Relaxed point defects in Cu2SnBeS4 (I-4)

Each is one defect in a periodic cell, named by the atoms that it adds and removes. Nearby atoms may have rearranged, and its site needn't be the most stable one. Unless it was free, the lattice is the bulk crystal's, which may come from another functional.

One S vacancy (Be6Cu12S23Sn6, charge -2), loosely relaxed in r2SCAN+rVV10:
47
Lattice="2.6429 -7.9287 -5.1989 2.6429 7.9287 -5.1989 7.9287 -2.6429 5.1989" pbc="T T T"
Cu 5.314 -2.684 -7.761
Be 8.155 -0.211 -7.575
Cu 4.989 2.873 -7.588
S 3.897 -4.03 -6.612
S 6.746 -1.311 -6.629
S 3.842 1.259 -6.621
Cu 2.665 -2.681 -5.244
Cu 13.114 -2.654 -5.195
Cu 7.973 -2.649 -5.185
Sn 5.333 0.006 -5.154
Cu 2.727 2.7 -5.211
Cu 7.905 2.638 -5.076
Sn 4.888 -5.701 -4.928
S 6.526 -3.895 -3.998
S 3.998 -1.487 -3.796
S 4.036 3.863 -3.771
S 11.938 -3.801 -3.716
S 9.281 -1.474 -3.744
S 6.59 1.471 -3.695
Cu 7.851 -5.279 -2.715
Be 5.353 -2.777 -2.728
Be 10.537 -2.669 -2.607
Cu 2.705 0.014 -2.597
Cu 7.958 -0.017 -2.554
Be 5.223 2.649 -2.527
S 6.156 -6.403 -1.66
S 4.234 -4.185 -1.613
S 9.364 -4.009 -1.462
S 6.427 -1.383 -1.452
S 1.144 -1.19 -1.406
S 4.059 1.383 -1.365
S 9.42 1.385 -1.425
S 6.529 3.97 -1.431
Sn 7.857 -7.805 -0.167
Sn 2.749 -2.669 -0.167
Sn 7.954 -2.627 -0.059
Cu 5.313 0.051 -0.023
Sn 7.96 2.673 0.019
S 9.301 -1.173 1.345
S 9.209 -6.347 1.446
S 6.619 -4.051 1.39
S 3.997 -1.151 1.441
S 6.66 1.188 1.426
Be 7.941 -5.165 2.609
Cu 5.341 -2.584 2.624
Be 8.021 0.013 2.597
S 6.891 -1.323 3.747

One S vacancy (Be6Cu12S23Sn6, charge -1, atomic moments summing to 0.7 μB), loosely relaxed in r2SCAN+rVV10:
47
Lattice="2.6429 -7.9287 -5.1989 2.6429 7.9287 -5.1989 7.9287 -2.6429 5.1989" pbc="T T T"
Cu 5.291 -2.686 -7.783
Be 8.135 -0.237 -7.607
Cu 5.056 2.858 -7.565
S 6.737 -1.325 -6.652
S 3.859 1.253 -6.662
S 3.904 -4.048 -6.617
Cu 2.73 -2.662 -5.27
Cu 7.908 -2.7 -5.196
Sn 5.337 0.016 -5.169
Cu 2.716 2.648 -5.234
Cu 7.902 2.608 -5.165
Sn 4.88 -5.66 -4.914
S 6.471 -3.894 -3.913
S 11.933 -3.806 -3.753
S 4.002 -1.447 -3.801
S 4.009 3.845 -3.79
S 9.222 -1.53 -3.748
S 6.6 1.479 -3.714
Cu 7.866 -5.257 -2.711
Be 5.336 -2.691 -2.687
Be 10.53 -2.685 -2.621
Cu 7.95 -0.024 -2.564
Cu 2.742 0.057 -2.583
Be 5.234 2.644 -2.531
S 6.307 -6.544 -1.596
S 9.441 -9.205 -1.514
S 4.142 -3.972 -1.446
S 9.381 -4.008 -1.447
S 6.447 -1.355 -1.425
S 1.229 -1.235 -1.392
S 9.437 1.371 -1.447
S 6.503 3.974 -1.442
S 4.05 1.427 -1.342
Cu 10.39 5.235 -0.131
Sn 7.91 -7.835 -0.002
Sn 2.666 -2.649 -0.043
Sn 7.965 -2.635 -0.044
Cu 5.317 0.084 -0.04
Sn 7.966 2.661 -0.011
S 6.643 -4.093 1.378
S 3.978 -1.165 1.375
S 9.298 -1.183 1.366
S 6.659 1.21 1.407
S 9.319 -6.31 1.475
Be 7.976 -5.19 2.607
Cu 5.31 -2.626 2.578
Be 8.011 0.04 2.575

One Cu vacancy (Be6Cu11S24Sn6, charge -1), loosely relaxed in r2SCAN+rVV10:
47
Lattice="2.6429 -7.9287 -5.1989 2.6429 7.9287 -5.1989 7.9287 -2.6429 5.1989" pbc="T T T"
Cu 5.285 -2.655 -7.781
S 3.825 1.322 -6.673
S 3.837 -3.991 -6.599
S 6.748 -1.314 -6.621
Cu 2.674 -7.906 -5.168
Cu 2.623 -2.663 -5.161
Cu 7.924 -2.648 -5.19
Sn 5.263 0.019 -5.245
Cu 2.654 2.605 -5.201
Sn 5.26 -5.323 -5.147
S 6.596 -3.829 -3.772
S 11.879 -3.832 -3.776
S 9.268 -1.462 -3.783
S 3.992 -1.445 -3.782
S 6.582 1.471 -3.804
S 3.993 3.841 -3.801
S 3.967 -6.74 -3.719
Be 5.28 -7.937 -2.631
Cu 7.921 -5.292 -2.575
Be 5.281 -2.647 -2.581
Be 10.574 -2.641 -2.579
Cu 2.646 0.008 -2.587
Cu 7.93 0.023 -2.617
Be 5.282 2.648 -2.618
S 4.085 -3.955 -1.491
S 9.373 -9.232 -1.404
S 6.471 -6.643 -1.412
S 9.388 -3.963 -1.417
S 1.177 -1.328 -1.423
S 6.487 -1.316 -1.435
S 9.391 1.34 -1.424
S 4.101 1.354 -1.419
S 6.471 3.952 -1.427
Sn 2.699 -2.668 -0.067
Sn 7.961 -7.882 0.037
Cu 5.263 -5.241 -0.035
Sn 7.919 -2.649 -0.01
Cu 5.275 -0.007 -0.001
Sn 7.92 2.639 -0.004
S 6.611 -4.094 1.414
S 3.945 -1.207 1.41
S 9.223 -1.179 1.434
S 6.615 1.176 1.428
S 9.244 -6.478 1.477
Be 7.937 -5.286 2.564
Cu 5.291 -2.637 2.584
Be 7.92 -0.002 2.624

One Be vacancy (Be5Cu12S24Sn6, charge -2), loosely relaxed in r2SCAN+rVV10:
47
Lattice="2.6429 -7.9287 -5.1989 2.6429 7.9287 -5.1989 7.9287 -2.6429 5.1989" pbc="T T T"
Cu 5.294 -0.002 -10.373
Cu 5.3 -2.685 -7.837
Be 7.924 -0.037 -7.804
Cu 5.258 2.656 -7.768
S 3.835 -3.982 -6.604
S 6.756 -1.345 -6.628
S 3.821 1.297 -6.577
Sn 5.327 -5.367 -5.247
Cu 7.972 -2.671 -5.179
Cu 2.643 -2.64 -5.191
Sn 5.37 0.032 -5.177
Sn 10.563 -0.009 -5.207
Cu 7.892 2.599 -5.195
Cu 2.653 2.721 -5.173
Sn 5.197 5.254 -5.174
S 6.562 -3.832 -3.783
S 3.99 -1.44 -3.799
S 6.598 1.452 -3.763
S 3.995 3.823 -3.763
S 3.961 -6.74 -3.733
S 11.893 -3.825 -3.737
S 9.282 -1.465 -3.747
Cu 7.934 -5.285 -2.629
Be 5.258 -2.646 -2.609
Be 10.602 -2.641 -2.579
Cu 2.663 0.027 -2.568
Cu 7.9 -0.005 -2.634
Be 10.54 2.647 -2.601
Cu 7.916 5.269 -2.544
S 1.165 -1.32 -1.46
S 9.408 -9.228 -1.433
S 6.478 -6.629 -1.443
S 4.078 -3.925 -1.414
S 9.381 -3.949 -1.428
S 6.457 -1.336 -1.425
S 4.107 1.339 -1.446
S 9.365 1.342 -1.435
S 6.469 3.95 -1.42
Sn 7.909 2.721 -0.051
Sn 7.923 -2.629 -0.007
Cu 5.24 0.025 -0.006
S 9.218 -6.465 1.419
S 6.601 -4.104 1.397
S 3.946 -1.202 1.417
S 9.24 -1.167 1.409
S 6.655 1.196 1.391
Be 7.942 0.028 2.589

One Be vacancy (Be5Cu12S24Sn6, charge -1, atomic moments summing to 0.9 μB), loosely relaxed in r2SCAN+rVV10:
47
Lattice="2.6429 -7.9287 -5.1989 2.6429 7.9287 -5.1989 7.9287 -2.6429 5.1989" pbc="T T T"
Cu 5.284 0.007 -10.388
Cu 5.298 -2.673 -7.82
Be 7.919 -0.03 -7.795
Cu 5.266 2.652 -7.779
S 3.844 -3.984 -6.597
S 6.753 -1.336 -6.616
S 3.821 1.301 -6.588
Sn 5.331 -5.37 -5.23
Cu 7.977 -2.665 -5.196
Cu 2.642 -2.644 -5.194
Sn 5.358 0.034 -5.168
Sn 10.568 -0.01 -5.205
Cu 7.888 2.588 -5.199
Sn 5.221 5.258 -5.17
S 6.572 -3.828 -3.786
S 9.284 -1.465 -3.756
S 3.987 -1.45 -3.792
S 6.609 1.46 -3.758
S 3.947 3.824 -3.785
S 3.962 -6.745 -3.74
S 11.901 -3.823 -3.744
Cu 7.928 -5.293 -2.637
Be 5.268 -2.647 -2.602
Be 10.598 -2.647 -2.576
Cu 2.66 0.028 -2.566
Cu 7.909 0.002 -2.631
Be 10.552 2.652 -2.595
Cu 7.921 5.27 -2.566
S 9.398 -9.226 -1.433
S 6.481 -6.625 -1.439
S 9.382 -3.96 -1.435
S 4.089 -3.939 -1.414
S 1.174 -1.32 -1.445
S 6.466 -1.326 -1.424
S 4.11 1.343 -1.449
S 9.357 1.353 -1.433
S 6.479 3.962 -1.429
Sn 7.927 -2.637 -0.002
Cu 5.228 0.015 -0.015
Cu 10.555 0.061 -0.003
Sn 7.893 2.73 -0.034
S 9.226 -6.463 1.427
S 6.604 -4.106 1.398
S 3.945 -1.2 1.425
S 9.238 -1.173 1.419
S 6.645 1.184 1.394
Be 7.941 0.027 2.605

One Sn vacancy (Be6Cu12S24Sn5, charge -4), loosely relaxed in r2SCAN+rVV10:
47
Lattice="2.6429 -7.9287 -5.1989 2.6429 7.9287 -5.1989 7.9287 -2.6429 5.1989" pbc="T T T"
Cu 5.275 0.011 -10.371
Cu 5.363 -2.568 -7.765
Be 7.876 -0.117 -7.762
Cu 5.237 2.568 -7.733
S 3.84 -3.942 -6.64
S 6.674 -1.17 -6.607
S 3.888 1.188 -6.586
Cu 7.823 -2.517 -5.261
Sn 5.303 -5.276 -5.229
Sn 10.516 0.003 -5.151
Cu 2.716 2.517 -5.246
Sn 5.288 5.232 -5.223
Cu 2.737 -2.559 -5.122
Cu 7.841 2.54 -5.123
S 4.001 -6.73 -3.792
S 6.59 -3.815 -3.787
S 11.853 -3.822 -3.768
S 9.214 -1.462 -3.785
S 4.115 -1.391 -3.825
S 6.472 1.377 -3.819
S 3.974 3.811 -3.797
Be 5.17 -2.609 -2.671
Be 5.391 2.599 -2.694
Cu 7.926 -5.26 -2.58
Cu 2.734 -0.073 -2.65
Cu 7.854 0.061 -2.649
Be 10.579 2.616 -2.605
Be 10.606 -2.516 -2.541
S 4.115 1.348 -1.452
S 9.378 -9.196 -1.417
S 6.475 -6.632 -1.447
S 4.116 -3.997 -1.418
S 9.402 -3.942 -1.42
S 6.492 -1.36 -1.436
S 1.174 -1.336 -1.419
S 9.418 1.307 -1.412
S 6.427 4 -1.409
Sn 7.956 2.689 -0.086
Sn 7.948 -2.648 0
Cu 5.32 0.011 -0.031
S 9.258 -6.456 1.398
S 6.617 -4.142 1.411
S 3.978 -1.187 1.369
S 6.65 1.222 1.391
S 9.238 -1.188 1.451
Cu 5.298 -2.65 2.592
Be 7.95 0.029 2.591

One Sn vacancy (Be6Cu12S24Sn5, charge -3, atomic moments summing to 0.8 μB), relaxed in r2SCAN+rVV10:
47
Lattice="2.6429 -7.9287 -5.1989 2.6429 7.9287 -5.1989 7.9287 -2.6429 5.1989" pbc="T T T"
Cu 5.282 0.012 -10.377
Cu 5.365 -2.591 -7.78
Be 7.868 -0.086 -7.766
Cu 5.219 2.58 -7.766
S 3.836 -3.955 -6.633
S 6.654 -1.192 -6.62
S 3.901 1.207 -6.595
Cu 7.822 -2.507 -5.276
Cu 2.735 2.554 -5.266
Sn 5.316 -5.273 -5.226
Sn 10.532 0.016 -5.169
Cu 2.753 -2.564 -5.111
Cu 7.84 2.539 -5.124
S 4.002 -6.722 -3.8
S 6.594 -3.81 -3.782
S 11.858 -3.827 -3.778
S 9.227 -1.459 -3.773
S 4.122 -1.382 -3.826
S 6.464 1.389 -3.82
S 3.989 3.819 -3.786
Be 5.174 -2.606 -2.662
Cu 2.733 -0.075 -2.652
Cu 7.839 0.06 -2.664
Be 5.385 2.599 -2.665
Cu 7.922 -5.261 -2.578
Be 10.582 2.618 -2.605
Be 10.613 -2.552 -2.538
S 9.383 -9.205 -1.42
S 6.471 -6.63 -1.437
S 4.11 -3.999 -1.419
S 9.409 -3.953 -1.411
S 6.482 -1.356 -1.426
S 1.175 -1.335 -1.423
S 4.114 1.341 -1.443
S 9.406 1.294 -1.425
S 6.435 4.009 -1.397
Sn 7.948 2.676 -0.059
Sn 2.65 -2.68 -0.035
Sn 7.941 -2.649 -0.003
Cu 5.295 -0.005 -0.011
S 9.26 -6.454 1.395
S 6.619 -4.138 1.412
S 3.954 -1.198 1.396
S 9.253 -1.184 1.439
S 6.638 1.209 1.399
Cu 5.302 -2.654 2.593
Be 7.951 0.019 2.589

One interstitial S atom (Be6Cu12S25Sn6, charge -2), loosely relaxed in r2SCAN+rVV10:
49
Lattice="2.6429 -7.9287 -5.1989 2.6429 7.9287 -5.1989 7.9287 -2.6429 5.1989" pbc="T T T"
Cu 5.224 -2.762 -7.807
Be 7.856 -0.039 -7.769
S 6.67 -1.385 -6.675
S 3.85 -4.149 -6.632
S 3.913 1.448 -6.637
Cu 2.72 -2.68 -5.26
Cu 8.073 -2.527 -5.272
Sn 5.343 0.054 -5.264
Sn 5.384 -5.319 -5.16
Sn 5.311 5.231 -5.167
Cu 7.792 2.805 -5.066
Cu 2.836 7.764 -5.146
S 6.606 -3.67 -3.901
S 4.07 -1.478 -3.866
S 9.462 -1.37 -3.883
S 4.014 -6.746 -3.784
S 3.915 3.78 -3.846
S 12.018 -3.805 -3.74
S 6.566 1.463 -3.712
Cu 8.353 -4.655 -3.041
S 8.205 -6.841 -2.818
Cu 2.692 -5.211 -2.702
Be 5.335 -2.63 -2.671
Be 10.789 -2.519 -2.688
Cu 8.118 0.051 -2.662
Be 10.542 2.599 -2.587
Be 5.282 2.739 -2.635
Cu 2.899 -0.137 -2.486
S 6.452 4.119 -1.686
S 6.635 -1.396 -1.619
S 4.14 -3.902 -1.485
S 9.626 -3.814 -1.452
S 1.295 -1.415 -1.466
S 4.234 1.365 -1.393
S 9.269 1.519 -1.348
S 6.042 -6.724 -1.164
Sn 8.035 -7.829 -0.311
Cu 5.249 -0.286 -0.274
Sn 8.055 -2.629 -0.053
Cu 10.451 0.054 -0.097
Sn 7.524 2.848 0.254
S 7.068 0.307 1.2
S 9.232 -6.438 1.34
S 6.7 -4.063 1.355
S 9.555 -1.413 1.436
S 3.934 -1.149 1.372
Cu 5.392 -2.583 2.482
Be 8.2 -0.441 2.695
S 6.893 -1.562 3.867

One interstitial S atom (Be6Cu12S25Sn6, charge -1, atomic moments summing to 0.7 μB), loosely relaxed in r2SCAN+rVV10:
49
Lattice="2.6429 -7.9287 -5.1989 2.6429 7.9287 -5.1989 7.9287 -2.6429 5.1989" pbc="T T T"
Cu 5.26 -2.751 -7.761
Be 7.854 -0.051 -7.769
S 3.849 -4.136 -6.632
S 6.706 -1.398 -6.644
S 3.939 1.434 -6.636
Cu 2.73 -2.674 -5.255
Sn 5.368 -5.341 -5.17
Cu 8.103 -2.58 -5.225
Sn 5.349 0.034 -5.246
Sn 5.29 5.22 -5.192
Cu 2.781 7.802 -5.171
Cu 7.793 2.791 -5.069
S 6.562 -3.662 -3.915
S 9.473 -1.372 -3.876
S 3.997 -6.761 -3.783
S 4.045 -1.461 -3.845
S 3.951 3.78 -3.797
S 12.023 -3.821 -3.726
S 6.579 1.449 -3.712
Cu 8.319 -4.587 -3.029
S 8.16 -6.755 -2.841
Cu 2.691 -5.207 -2.709
Be 5.312 -2.618 -2.659
Be 10.781 -2.508 -2.673
Cu 8.113 0.033 -2.669
Be 10.567 2.609 -2.611
Be 5.287 2.673 -2.609
Cu 2.829 -0.108 -2.515
S 6.631 -1.397 -1.605
S 6.479 4.043 -1.601
S 4.134 -3.91 -1.482
S 9.646 -3.814 -1.456
S 1.267 -1.398 -1.462
S 4.208 1.324 -1.391
S 9.326 1.472 -1.365
S 6.058 -6.711 -1.191
Sn 8.022 -7.816 -0.297
Cu 5.246 -0.299 -0.241
Sn 8.041 -2.658 -0.066
Cu 10.523 0.043 -0.071
Sn 7.715 2.782 0.171
S 7.063 0.453 1.145
S 9.24 -6.437 1.329
S 6.69 -4.076 1.364
S 9.505 -1.38 1.404
S 3.919 -1.191 1.378
Cu 5.344 -2.61 2.492
Be 8.184 -0.367 2.654
S 6.864 -1.512 3.808

One interstitial Cu atom (Be6Cu13S24Sn6, charge +1), loosely relaxed in r2SCAN+rVV10:
49
Lattice="2.6429 -7.9287 -5.1989 2.6429 7.9287 -5.1989 7.9287 -2.6429 5.1989" pbc="T T T"
Cu 5.299 -2.626 -7.774
S 3.856 -3.979 -6.623
S 6.759 -1.286 -6.625
S 3.822 1.361 -6.591
Cu 2.673 -7.892 -5.184
Sn 5.311 -5.292 -5.211
Cu 2.682 -2.664 -5.181
Cu 7.941 -2.59 -5.172
Sn 5.295 0.018 -5.214
Cu 7.932 2.627 -5.173
S 4.003 -6.725 -3.773
S 6.607 -3.807 -3.793
S 3.999 -1.456 -3.791
S 9.288 -1.432 -3.758
S 6.591 1.462 -3.759
S 3.985 3.853 -3.774
S 11.933 -3.763 -3.733
Be 5.25 -2.69 -2.652
Be 5.299 -7.914 -2.605
Cu 2.657 -5.287 -2.606
Be 10.605 -2.591 -2.584
Cu 7.922 0.005 -2.587
Be 5.284 2.657 -2.613
Cu 7.879 -5.191 -2.515
Cu 2.735 -0.058 -2.528
S 9.389 -9.234 -1.419
S 6.483 -6.606 -1.423
S 4.117 -3.967 -1.421
S 9.468 -3.974 -1.439
S 6.479 -1.402 -1.422
S 1.195 -1.318 -1.412
S 4.141 1.334 -1.427
S 9.37 1.422 -1.407
S 6.436 4.015 -1.444
Cu 7.936 -0.001 -0.059
Sn 7.94 -7.907 -0.005
Sn 7.949 -2.803 -0.004
Sn 2.666 -2.636 -0.013
Cu 5.328 0.009 0.019
Cu 10.538 0.035 0.033
Sn 7.927 2.845 0.004
S 9.258 -6.464 1.428
S 3.964 -1.164 1.418
S 6.6 -4.131 1.462
S 9.237 -1.243 1.46
S 6.651 1.268 1.452
Be 7.986 -5.26 2.574
Cu 5.287 -2.624 2.589
Be 7.939 0.002 2.649

One interstitial Be atom (Be7Cu12S24Sn6, charge +2), loosely relaxed in r2SCAN+rVV10:
49
Lattice="2.6429 -7.9287 -5.1989 2.6429 7.9287 -5.1989 7.9287 -2.6429 5.1989" pbc="T T T"
Cu 5.302 -2.678 -7.789
Be 7.938 -0.024 -7.81
S 3.843 1.32 -6.65
S 3.863 -4.069 -6.612
S 6.732 -1.314 -6.643
Cu 2.683 -2.648 -5.256
Cu 7.917 -2.635 -5.219
Sn 5.286 0.003 -5.227
Cu 2.647 2.6 -5.196
Cu 7.937 2.601 -5.225
Sn 5.4 -5.357 -5.092
S 3.963 -6.768 -3.758
S 11.764 -3.932 -3.755
S 6.634 -3.791 -3.756
S 4.004 -1.473 -3.806
S 9.257 -1.432 -3.837
S 6.588 1.453 -3.8
S 3.974 3.829 -3.824
Be 5.266 2.644 -2.671
Cu 2.659 -5.28 -2.605
Cu 7.938 -5.253 -2.557
Be 5.287 -2.632 -2.588
Be 10.543 -2.528 -2.633
Cu 2.677 -0.05 -2.597
Cu 7.927 0.012 -2.629
Be 10.603 -5.298 -2.504
S 6.493 -6.635 -1.453
S 4.114 1.33 -1.456
S 9.464 1.264 -1.494
S 6.409 3.987 -1.495
S 9.392 -9.287 -1.418
S 4.133 -3.962 -1.439
S 9.412 -3.871 -1.415
S 1.192 -1.361 -1.432
S 6.499 -1.299 -1.426
Sn 7.948 2.637 -0.284
Sn 7.952 -7.911 -0.035
Sn 2.689 -2.644 -0.026
Cu 0.067 -0.006 -0.022
Cu 5.245 -0.01 -0.045
Sn 7.829 -2.618 0.08
S 9.287 -6.474 1.38
S 6.599 -4.174 1.43
S 3.985 -1.174 1.422
S 9.277 -1.236 1.416
S 6.771 1.285 1.467
Be 7.985 -5.316 2.558
Cu 5.306 -2.664 2.571
Be 7.986 -0.131 2.613

One interstitial Sn atom (Be6Cu12S24Sn7, charge +2), relaxed in r2SCAN+rVV10:
49
Lattice="2.6429 -7.9287 -5.1989 2.6429 7.9287 -5.1989 7.9287 -2.6429 5.1989" pbc="T T T"
Cu 5.308 -2.55 -7.825
Be 7.762 0.159 -7.749
Cu 5.327 2.658 -7.663
S 3.906 -3.841 -6.607
S 6.725 -1.233 -6.624
S 3.813 1.357 -6.58
Cu 7.82 2.548 -5.288
Sn 5.184 5.288 -5.272
Cu 2.674 -7.887 -5.181
Sn 5.291 -5.205 -5.175
Cu 2.643 -2.601 -5.179
Cu 7.903 -2.47 -5.166
Sn 5.231 0.005 -5.193
Cu 2.639 2.665 -5.133
S 3.905 -6.616 -3.773
S 6.624 -3.749 -3.786
S 11.912 -3.745 -3.78
S 9.279 -1.403 -3.762
S 3.964 3.882 -3.759
S 3.959 -1.423 -3.743
S 6.547 1.479 -3.746
Cu 7.813 3.58 -2.994
Cu 7.955 -5.185 -2.618
Be 5.304 -2.582 -2.62
Be 10.608 -2.584 -2.604
Cu 2.632 0.034 -2.576
Cu 7.949 0.052 -2.611
Be 5.218 2.67 -2.584
S 6.482 -6.58 -1.523
S 9.451 -3.905 -1.451
S 1.132 -1.277 -1.455
S 6.491 -1.261 -1.467
S 4.136 -3.871 -1.392
S 9.413 1.348 -1.406
S 4.062 1.39 -1.425
S 6.419 3.978 -1.371
S 9.498 -8.962 -1.215
Sn 8.019 -2.556 -0.065
Cu 5.343 0.124 -0.049
Sn 7.994 2.691 0.028
Sn 7.852 -7.73 0.118
S 7.022 -4.574 1.054
S 3.596 -0.841 1.22
S 6.647 1.262 1.446
S 9.403 -6.514 1.491
S 9.251 -1.127 1.48
Sn 5.792 -1.881 1.851
Be 8.083 -5.376 2.631
Be 8.03 0.173 2.65

One interstitial Sn atom (Be6Cu12S24Sn7, charge +1, atomic moments summing to 0.7 μB), relaxed in r2SCAN+rVV10:
49
Lattice="2.6429 -7.9287 -5.1989 2.6429 7.9287 -5.1989 7.9287 -2.6429 5.1989" pbc="T T T"
Cu 5.313 -2.549 -7.82
Be 7.772 0.165 -7.779
Cu 5.357 2.662 -7.657
S 3.891 -3.809 -6.583
S 6.756 -1.236 -6.633
S 3.836 1.351 -6.589
Cu 7.787 2.558 -5.332
Sn 5.291 -5.193 -5.187
Cu 7.932 -2.497 -5.181
Sn 5.237 -0.012 -5.199
Cu 2.697 2.657 -5.126
S 3.895 -6.617 -3.796
S 6.626 -3.749 -3.79
S 11.891 -3.744 -3.765
S 3.94 -1.423 -3.759
S 9.297 -1.39 -3.786
S 6.54 1.478 -3.767
S 4.002 3.905 -3.756
Cu 7.747 3.551 -3.017
Cu 7.975 -5.174 -2.6
Be 10.576 -2.585 -2.574
Be 5.313 -2.545 -2.641
Cu 2.628 0.016 -2.57
Cu 7.977 0.067 -2.633
Be 5.215 2.651 -2.587
Be 10.704 2.504 -2.543
S 6.475 -6.57 -1.542
S 1.118 -1.298 -1.453
S 6.479 -1.217 -1.548
S 4.144 -3.833 -1.407
S 9.379 -3.832 -1.39
S 9.428 1.299 -1.362
S 4.057 1.391 -1.428
S 9.51 -8.957 -1.265
S 6.397 3.885 -1.312
Sn 2.58 -2.591 -0.053
Cu 5.396 0.143 -0.08
Cu 10.562 -10.528 -0.007
Cu 10.519 -5.21 0.022
Sn 7.87 -7.713 0.092
Sn 7.898 -2.49 0.05
Sn 8.007 2.652 0.051
S 6.992 -4.695 1.092
S 3.632 -0.748 1.172
S 9.417 -6.532 1.501
S 9.33 -1.088 1.508
S 6.662 1.245 1.474
Sn 5.739 -1.992 1.874
Be 8.082 0.167 2.638

S in place of one Cu atom (Be6Cu11S25Sn6, charge +1), loosely relaxed in r2SCAN+rVV10:
48
Lattice="2.6429 -7.9287 -5.1989 2.6429 7.9287 -5.1989 7.9287 -2.6429 5.1989" pbc="T T T"
Cu 5.243 -2.674 -7.868
Be 7.987 -0.117 -7.699
S 5.583 2.013 -7.4
S 3.775 -3.919 -6.638
S 6.711 -1.396 -6.64
S 3.65 1.092 -6.617
Sn 5.251 -5.19 -5.227
Cu 7.916 -2.693 -5.204
Cu 13.173 -2.642 -5.205
Sn 5.347 -0.047 -5.181
S 11.821 -3.863 -3.826
S 6.59 -3.824 -3.753
S 3.974 -1.438 -3.768
S 9.231 -1.437 -3.847
S 6.582 1.505 -3.793
S 3.978 3.822 -3.846
S 3.982 -6.921 -3.722
Be 10.426 -2.742 -2.745
Cu 7.892 -5.326 -2.603
Be 5.347 -2.522 -2.609
Cu 2.648 0.032 -2.609
Cu 7.957 0.068 -2.643
Be 5.252 2.655 -2.613
S 9.331 -3.968 -1.451
S 9.424 1.357 -1.469
S 6.459 3.951 -1.458
S 9.392 -9.178 -1.394
S 6.447 -6.642 -1.403
S 1.188 -1.278 -1.418
S 6.524 -1.221 -1.445
S 4.059 1.357 -1.396
S 4.324 -3.748 -1.312
Cu 10.592 -0.042 -0.067
Sn 7.901 2.596 -0.077
Sn 7.972 -7.845 0.037
Cu 10.534 -5.229 0.014
Sn 2.655 -2.602 -0.035
Sn 7.907 -2.611 -0.024
Cu 5.273 0.007 -0.002
Cu 5.352 -5.265 0.053
S 9.193 -6.35 1.43
S 3.956 -1.174 1.43
S 9.248 -1.158 1.392
S 6.61 1.184 1.412
S 6.599 -4.009 1.46
Be 7.912 -5.203 2.565
Cu 5.285 -2.575 2.648
Be 7.924 0.016 2.579

S in place of one Be atom (Be5Cu12S25Sn6, charge +2), loosely relaxed in r2SCAN+rVV10:
48
Lattice="2.6429 -7.9287 -5.1989 2.6429 7.9287 -5.1989 7.9287 -2.6429 5.1989" pbc="T T T"
Cu 5.288 0.024 -10.365
Cu 5.268 2.648 -7.798
Cu 5.27 -2.6 -7.734
S 3.833 -3.966 -6.609
S 6.793 -1.33 -6.602
S 3.808 1.329 -6.627
Sn 5.169 -0.133 -5.31
Sn 5.258 -5.285 -5.18
Cu 7.953 -2.638 -5.121
S 3.73 4.028 -3.952
S 6.752 1.255 -3.892
S 6.588 -3.829 -3.767
S 3.95 -1.492 -3.756
S 9.306 -1.451 -3.763
S 3.964 -6.74 -3.741
S 11.919 -3.784 -3.724
Cu 2.563 0.001 -2.655
S 5.482 2.372 -2.736
Be 5.282 -7.912 -2.593
Cu 7.921 -5.274 -2.59
Be 5.278 -2.669 -2.586
Be 10.57 -2.651 -2.589
Cu 7.991 -0.091 -2.534
S 1.129 -1.288 -1.458
S 9.322 1.377 -1.475
S 9.443 -9.196 -1.415
S 6.469 -6.609 -1.422
S 4.067 -3.952 -1.407
S 9.394 -3.965 -1.43
S 6.456 -1.347 -1.422
S 3.974 1.071 -1.306
S 6.661 4.199 -1.272
Cu 10.512 0.053 -0.079
Sn 7.955 -7.908 -0.014
Cu 5.293 -5.274 -0.019
Cu 10.547 -5.296 0.011
Sn 7.943 -2.651 -0.024
Sn 2.608 -2.573 -0.047
Cu 5.298 -0.07 0.083
Sn 7.98 2.674 0.065
S 9.226 -6.463 1.442
S 6.607 -4.086 1.4
S 9.227 -1.148 1.376
S 6.615 1.203 1.426
S 3.923 -1.211 1.47
Be 7.91 -5.265 2.572
Cu 5.379 -2.582 2.599
Be 7.942 0.029 2.583

S in place of one Be atom (Be5Cu12S25Sn6, charge -2), loosely relaxed in r2SCAN+rVV10:
48
Lattice="2.6429 -7.9287 -5.1989 2.6429 7.9287 -5.1989 7.9287 -2.6429 5.1989" pbc="T T T"
Cu 5.205 -2.553 -7.763
S 3.777 -3.873 -6.56
S 6.759 -1.275 -6.631
S 3.828 1.343 -6.59
Sn 5.373 -5.282 -5.335
Cu 7.983 -2.598 -5.194
Sn 5.377 0.086 -5.188
Cu 2.676 -7.843 -5.128
S 3.823 4.068 -3.912
S 6.619 -3.814 -3.816
S 4.05 -1.447 -3.818
S 9.297 -1.4 -3.771
S 6.627 1.519 -3.819
S 3.98 -6.623 -3.724
S 11.882 -3.73 -3.744
Cu 2.504 -0.251 -2.713
Cu 7.875 0.028 -2.7
Be 5.283 -7.88 -2.605
Cu 2.628 -5.212 -2.56
Cu 7.961 -5.24 -2.632
Be 5.319 -2.647 -2.618
Be 10.589 -2.578 -2.584
Be 10.468 2.615 -2.601
S 4.049 2.329 -2.168
S 6.504 -6.567 -1.453
S 9.295 1.327 -1.455
S 9.482 -9.144 -1.406
S 4.082 -3.851 -1.424
S 9.399 -3.9 -1.435
S 1 -1.353 -1.444
S 6.552 -1.359 -1.445
S 6.582 4.063 -1.381
S 3.794 0.527 -0.913
Cu 10.544 0.081 -0.053
Sn 7.943 -7.888 -0.027
Cu 5.273 -5.251 -0.047
Cu 10.517 -5.212 0.043
Sn 7.981 -2.609 0.041
Sn 2.616 -2.511 -0.01
Sn 7.948 2.758 -0.027
Cu 5.539 -0.235 0.238
S 9.202 -6.424 1.44
S 6.605 -4.08 1.387
S 9.308 -1.146 1.446
S 6.713 1.228 1.433
S 3.98 -1.255 1.589
Be 8.016 0.095 2.619
Cu 5.44 -2.629 2.708
